Relaxed point defects in PdIn6Sn2 (Amm2)

Each is one defect in a periodic cell, named by the atoms that it adds and removes. Nearby atoms may have rearranged, and its site needn't be the most stable one. Unless it was free, the lattice is the bulk crystal's, which may come from another functional.

One In vacancy (In35Pd6Sn12), relaxed in r2SCAN:
53
Lattice="8.3442 0 7.2233 0 -7.4405 -10.8349 0 7.4405 -10.8349" pbc="T T T"
In 0.215 0 -18.759
In 2.172 0 -16.373
In 0.091 -2.532 -15.684
In 0.091 2.532 -15.684
Pd 0.105 0 -14.36
Pd 4.308 0 -14.429
In 2.231 -1.66 -13.459
In 2.231 1.66 -13.459
In 6.413 -1.643 -13.436
In 6.413 1.643 -13.436
In 0.198 -4.924 -11.997
In 0.198 4.924 -11.997
In 0.104 0 -11.576
In 4.302 0 -11.554
Sn 2.084 -2.85 -10.736
Sn 6.344 -2.886 -10.736
Sn 2.084 2.85 -10.736
Sn 6.344 2.886 -10.736
In 2.408 -5.842 -9.757
In 2.408 5.842 -9.757
In 2.103 0 -9.166
In 6.397 0 -9.19
In 4.246 -2.548 -8.505
In 4.246 2.548 -8.505
In 0.031 -2.555 -8.381
In 0.031 2.555 -8.381
Pd 4.243 0 -7.212
Sn 2.179 -4.596 -7.11
Sn 6.521 -4.624 -7.086
Sn 2.179 4.596 -7.11
Sn 6.521 4.624 -7.086
In 6.325 -1.649 -6.26
In 6.325 1.649 -6.26
In 2.135 -1.625 -6.247
In 2.135 1.625 -6.247
In 4.321 -4.958 -4.959
In 4.321 4.958 -4.959
In 4.238 0 -4.357
In 0.012 0 -4.326
Sn 2.218 -2.867 -3.57
Sn 6.363 -2.872 -3.581
Sn 2.218 2.867 -3.57
Sn 6.363 2.872 -3.581
In 2.129 0 -2.025
In 6.419 0 -2.018
In 4.272 -2.583 -1.328
In 4.272 2.583 -1.328
Pd 4.272 0 -0.178
Pd 0.217 0 0.125
Pd 8.33 0 0.099
In 6.125 -1.586 1.101
In 6.125 1.586 1.101
In 6.464 0 5.344
